Relaxed structures from a DFT study of the etch step (*Ge)2(*SiH)SiF + HF(g) → (*Ge)(*SiH)SiF2 + *GeH (HF breaking the Si-Ge back bond; Ge in place of two of the site's Si neighbours) on Si(100)-(2×1), with one H on each dimer atom

They can include metastable forms and reference structures, such as a clean host or a free molecule. Learned potentials proposed many of the starting structures, and made any amorphous part.

A slab (F2Ge2H24Si54), relaxed in r2SCAN+rVV10 with the first 32 atoms held:
82
Lattice="10.8715 0 0 0 10.8715 0 0 0 25" pbc="T T F"
H 0.806 0.806 6.006
H 6.239 0.804 6
H 1.912 1.912 6.006
H 7.35 1.914 6
H 3.524 3.524 6.006
H 8.957 3.522 6
H 4.63 4.63 6.006
H 10.068 4.632 6
H 0.804 6.239 6
H 6.242 6.242 6.006
H 7.348 7.348 6.006
H 1.914 7.35 6
H 3.522 8.957 6
H 8.959 8.959 6.006
H 4.632 10.068 6
H 10.066 10.066 6.006
Si 0 0 6.928
Si 5.436 0 6.928
Si 2.718 2.718 6.928
Si 8.154 2.718 6.928
Si 0 5.436 6.928
Si 5.436 5.436 6.928
Si 2.718 8.154 6.928
Si 8.154 8.154 6.928
Si 4.077 1.359 8.287
Si 9.513 1.359 8.287
Si 1.359 4.077 8.287
Si 6.795 4.077 8.287
Si 4.077 6.795 8.287
Si 9.513 6.795 8.287
Si 1.359 9.513 8.287
Si 6.795 9.513 8.287
Si 2.728 0.008 9.635
Si 8.127 0.024 9.643
Si 5.451 2.692 9.647
Si 8.195 5.405 9.648
Si 2.694 5.454 9.646
Si 0.02 8.121 9.639
Si 5.417 8.171 9.637
Si 10.855 2.743 9.654
Si 4.058 4.06 10.93
Si 6.802 6.782 10.91
Si 9.507 9.502 10.904
Si 1.367 1.382 10.953
Si 4.081 9.548 11.029
Si 6.79 1.361 11.086
Si 9.539 4.08 11.112
Si 1.356 6.787 11.083
Si 5.444 5.406 12.208
Si 8.154 8.14 12.229
Si 10.855 10.866 12.214
Si 2.734 2.722 12.311
Si 2.692 8.233 12.391
Si 8.148 2.722 12.484
Si 0.025 5.444 12.543
Si 5.436 10.85 12.475
Ge 4.189 6.848 13.611
Si 9.54 1.236 13.695
Si 6.71 4.156 13.728
Si 9.425 6.868 13.737
Si 6.866 9.414 13.719
Si 1.261 9.583 13.699
Si 4.007 1.375 13.75
Ge 1.416 3.961 13.907
H 3.23 5.897 14.345
Si 10.358 8.656 14.941
Si 8.639 10.341 14.935
Si 2.188 0.452 14.96
Si 0.412 2.076 14.982
Si 5.083 3.046 15.013
Si 7.639 5.939 14.96
Si 5.958 7.657 14.978
Si 3.097 4.187 15.67
H 2.564 0.027 16.338
H 5.664 2.501 16.278
H 8.02 5.546 16.348
H 10.753 8.288 16.331
H 8.264 10.74 16.323
H 10.852 2.398 16.37
H 5.542 8.044 16.355
F 3.223 5.497 16.578
F 2.564 3.134 16.772
